Relaxed structures from a DFT study of a 5-layer stack of WSe2 in AbA BcB CbC BaB AbA stacking; sites lettered from the bottom, anions in capitals

They can include metastable forms, forms that only their symmetry keeps from distorting, and reference structures, such as a clean host or a free molecule. Many lattices were held, and may come from another functional.

A free-standing sheet (10 Se and 5 W atoms), relaxed in r2SCAN+rVV10:
15
Lattice="2.8606 -1.6516 0 2.8606 1.6516 0 0 0 44" pbc="T T F"
Se 0 0 7.12
W 1.907 0 8.787
Se 0 0 10.455
Se 1.907 0 13.734
W 3.814 0 15.402
Se 1.907 0 17.07
Se 3.814 0 20.329
W 1.907 0 21.997
Se 3.814 0 23.665
Se 1.907 0 26.938
W 0 0 28.605
Se 1.907 0 30.274
Se 0 0 33.54
W 1.907 0 35.208
Se 0 0 36.875

A free-standing sheet (10 Se and 5 W atoms), relaxed in rev-vdW-DF2:
15
Lattice="2.857 -1.6495 0 2.857 1.6495 0 0 0 44" pbc="T T F"
Se 0 0 7.196
W 1.905 0 8.882
Se 0 0 10.571
Se 1.905 0 13.756
W 3.809 0 15.443
Se 1.905 0 17.132
Se 3.809 0 20.31
W 1.905 0 21.998
Se 3.809 0 23.687
Se 1.905 0 26.873
W 0 0 28.56
Se 1.905 0 30.25
Se 0 0 33.426
W 1.905 0 35.115
Se 0 0 36.801

A free-standing sheet (10 Se and 5 W atoms), relaxed in optB86b-vdW:
15
Lattice="2.855 -1.6483 0 2.855 1.6483 0 0 0 44" pbc="T T F"
Se 0 0 7.17
W 1.903 0 8.856
Se 0 0 10.546
Se 1.903 0 13.743
W 3.807 0 15.431
Se 1.903 0 17.121
Se 3.807 0 20.309
W 1.903 0 21.998
Se 3.807 0 23.687
Se 1.903 0 26.886
W 0 0 28.574
Se 1.903 0 30.263
Se 0 0 33.45
W 1.903 0 35.14
Se 0 0 36.827

A free-standing sheet (10 Se and 5 W atoms), relaxed in LDA:
15
Lattice="2.8167 -1.6262 0 2.8167 1.6262 0 0 0 44" pbc="T T F"
Se 0 0 7.48
W 1.878 0 9.15
Se 0 0 10.824
Se 1.878 0 13.905
W 3.756 0 15.576
Se 1.878 0 17.251
Se 3.756 0 20.323
W 1.878 0 21.996
Se 3.756 0 23.669
Se 1.878 0 26.76
W 0 0 28.432
Se 1.878 0 30.106
Se 0 0 33.17
W 1.878 0 34.844
Se 0 0 36.514
